Relaxed structures: MgAg2SiTe4

A uniaxial stress strained MgAg2SiTe4 along [110]. Positive strain is tensile. Indices refer to the conventional cell of the ordered crystal (I-42m). The atoms and the rest of the lattice relaxed, so that the only stress is the imposed one.

MgAg2SiTe4 (I-42m), relaxed in PBEsol (VASP):
{"group": "I-42m", "cell": {"a": 6.281, "c": 12.348}, "sites": [["Ag", "4d", 0, 0.5, 0.25], ["Mg", "2a", 0, 0, 0], ["Si", "2b", 0, 0, 0.5], ["Te", "8i", 0.2297, 0.2297, 0.6226]]}

MgAg2SiTe4 (I-42m), relaxed in N12 (VASP):
{"group": "I-42m", "cell": {"a": 6.254, "c": 12.525}, "sites": [["Ag", "4d", 0, 0.5, 0.25], ["Mg", "2a", 0, 0, 0], ["Si", "2b", 0, 0, 0.5], ["Te", "8i", 0.2284, 0.2284, 0.6197]]}

MgAg2SiTe4 (I-42m), -0.5% uniaxial strain along [110], relaxed in HSE06 (VASP):
{"group": "Fmm2", "cell": {"a": 8.842, "b": 8.891, "c": 12.738}, "sites": [["Ag", "8b", 0.25, 0.25, 0.2496], ["Mg", "4a", 0, 0, 0.9997], ["Si", "4a", 0, 0, 0.5], ["Te", "8c", 0, 0.2284, 0.3818], ["Te", "8d", 0.229, 0, 0.6188]]}

MgAg2SiTe4 (I-42m), -0.5% uniaxial strain along [110], relaxed in PBEsol (VASP):
{"group": "Fmm2", "cell": {"a": 8.837, "b": 8.885, "c": 12.389}, "sites": [["Ag", "8b", 0.25, 0.25, 0.2496], ["Mg", "4a", 0, 0, 0.9996], ["Si", "4a", 0, 0, 0.5], ["Te", "8c", 0, 0.2296, 0.3778], ["Te", "8d", 0.2301, 0, 0.6228]]}

MgAg2SiTe4 (I-42m), -0.5% uniaxial strain along [110], relaxed in r2SCAN (VASP):
{"group": "Fmm2", "cell": {"a": 8.851, "b": 8.899, "c": 12.68}, "sites": [["Ag", "8b", 0.25, 0.25, 0.2496], ["Mg", "4a", 0, 0, 0.9996], ["Si", "4a", 0, 0, 0.5], ["Te", "8c", 0, 0.2292, 0.3806], ["Te", "8d", 0.2298, 0, 0.62]]}

MgAg2SiTe4 (I-42m), -0.5% uniaxial strain along [110], relaxed in N12 (VASP):
{"group": "Fmm2", "cell": {"a": 8.8, "b": 8.847, "c": 12.565}, "sites": [["Ag", "8b", 0.25, 0.25, 0.2496], ["Mg", "4a", 0, 0, 0.9997], ["Si", "4a", 0, 0, 0.5], ["Te", "8c", 0, 0.2283, 0.3807], ["Te", "8d", 0.2288, 0, 0.6199]]}

MgAg2SiTe4 (I-42m), -1% uniaxial strain along [110], relaxed in HSE06 (VASP):
{"group": "Fmm2", "cell": {"a": 8.797, "b": 8.894, "c": 12.776}, "sites": [["Ag", "8b", 0.25, 0.25, 0.2492], ["Mg", "4a", 0, 0, 0.9993], ["Si", "4a", 0, 0, 0.5001], ["Te", "8c", 0, 0.2283, 0.3822], ["Te", "8d", 0.2294, 0, 0.619]]}

MgAg2SiTe4 (I-42m), -1% uniaxial strain along [110], relaxed in PBEsol (VASP):
{"group": "Fmm2", "cell": {"a": 8.793, "b": 8.889, "c": 12.429}, "sites": [["Ag", "8b", 0.25, 0.25, 0.2491], ["Mg", "4a", 0, 0, 0.9992], ["Si", "4a", 0, 0, 0.5001], ["Te", "8c", 0, 0.2294, 0.3782], ["Te", "8d", 0.2305, 0, 0.623]]}

MgAg2SiTe4 (I-42m), -1% uniaxial strain along [110], relaxed in r2SCAN (VASP):
{"group": "Fmm2", "cell": {"a": 8.806, "b": 8.902, "c": 12.719}, "sites": [["Ag", "8b", 0.25, 0.25, 0.2491], ["Mg", "4a", 0, 0, 0.9992], ["Si", "4a", 0, 0, 0.5001], ["Te", "8c", 0, 0.2291, 0.381], ["Te", "8d", 0.2302, 0, 0.6202]]}

MgAg2SiTe4 (I-42m), -1% uniaxial strain along [110], relaxed in N12 (VASP):
{"group": "Fmm2", "cell": {"a": 8.755, "b": 8.85, "c": 12.603}, "sites": [["Ag", "8b", 0.25, 0.25, 0.2492], ["Mg", "4a", 0, 0, 0.9994], ["Si", "4a", 0, 0, 0.5], ["Te", "8c", 0, 0.2281, 0.381], ["Te", "8d", 0.2292, 0, 0.6201]]}

MgAg2SiTe4 (I-42m), -1.5% uniaxial strain along [110], relaxed in HSE06 (VASP):
{"group": "Fmm2", "cell": {"a": 8.753, "b": 8.898, "c": 12.813}, "sites": [["Ag", "8b", 0.25, 0.25, 0.2487], ["Mg", "4a", 0, 0, 0.9989], ["Si", "4a", 0, 0, 0.5001], ["Te", "8c", 0, 0.2281, 0.3825], ["Te", "8d", 0.2298, 0, 0.6192]]}

MgAg2SiTe4 (I-42m), -1.5% uniaxial strain along [110], relaxed in PBEsol (VASP):
{"group": "Fmm2", "cell": {"a": 8.749, "b": 8.892, "c": 12.47}, "sites": [["Ag", "8b", 0.25, 0.25, 0.2487], ["Mg", "4a", 0, 0, 0.9987], ["Si", "4a", 0, 0, 0.5001], ["Te", "8c", 0, 0.2292, 0.3786], ["Te", "8d", 0.2309, 0, 0.6232]]}

MgAg2SiTe4 (I-42m), -1.5% uniaxial strain along [110], relaxed in r2SCAN (VASP):
{"group": "Fmm2", "cell": {"a": 8.762, "b": 8.906, "c": 12.758}, "sites": [["Ag", "8b", 0.25, 0.25, 0.2487], ["Mg", "4a", 0, 0, 0.9988], ["Si", "4a", 0, 0, 0.5002], ["Te", "8c", 0, 0.2289, 0.3814], ["Te", "8d", 0.2307, 0, 0.6204]]}

MgAg2SiTe4 (I-42m), -1.5% uniaxial strain along [110], relaxed in N12 (VASP):
{"group": "Fmm2", "cell": {"a": 8.711, "b": 8.853, "c": 12.641}, "sites": [["Ag", "8b", 0.25, 0.25, 0.2488], ["Mg", "4a", 0, 0, 0.9991], ["Si", "4a", 0, 0, 0.5], ["Te", "8c", 0, 0.228, 0.3814], ["Te", "8d", 0.2296, 0, 0.6203]]}

MgAg2SiTe4 (I-42m), -1.5% uniaxial strain along [110], other dimensions held, relaxed in HSE06 (VASP):
{"group": "Fmm2", "cell": {"a": 8.753, "b": 8.886, "c": 12.697}, "sites": [["Ag", "8b", 0.25, 0.25, 0.2488], ["Mg", "4a", 0, 0, 0.9989], ["Si", "4a", 0, 0, 0.5001], ["Te", "8c", 0, 0.2284, 0.3822], ["Te", "8d", 0.23, 0, 0.6195]]}

MgAg2SiTe4 (I-42m), -1.5% uniaxial strain along [110], other dimensions held, relaxed in PBEsol (VASP):
{"group": "Fmm2", "cell": {"a": 8.749, "b": 8.882, "c": 12.348}, "sites": [["Ag", "8b", 0.25, 0.25, 0.2488], ["Mg", "4a", 0, 0, 0.9987], ["Si", "4a", 0, 0, 0.5001], ["Te", "8c", 0, 0.2295, 0.3784], ["Te", "8d", 0.2311, 0, 0.6233]]}

MgAg2SiTe4 (I-42m), -1.5% uniaxial strain along [110], other dimensions held, relaxed in r2SCAN (VASP):
{"group": "Fmm2", "cell": {"a": 8.762, "b": 8.895, "c": 12.64}, "sites": [["Ag", "8b", 0.25, 0.25, 0.2488], ["Mg", "4a", 0, 0, 0.9988], ["Si", "4a", 0, 0, 0.5001], ["Te", "8c", 0, 0.2291, 0.3811], ["Te", "8d", 0.2308, 0, 0.6206]]}

MgAg2SiTe4 (I-42m), -1.5% uniaxial strain along [110], other dimensions held, relaxed in N12 (VASP):
{"group": "Fmm2", "cell": {"a": 8.711, "b": 8.844, "c": 12.525}, "sites": [["Ag", "8b", 0.25, 0.25, 0.2488], ["Mg", "4a", 0, 0, 0.9991], ["Si", "4a", 0, 0, 0.5], ["Te", "8c", 0, 0.2283, 0.3811], ["Te", "8d", 0.2298, 0, 0.6205]]}
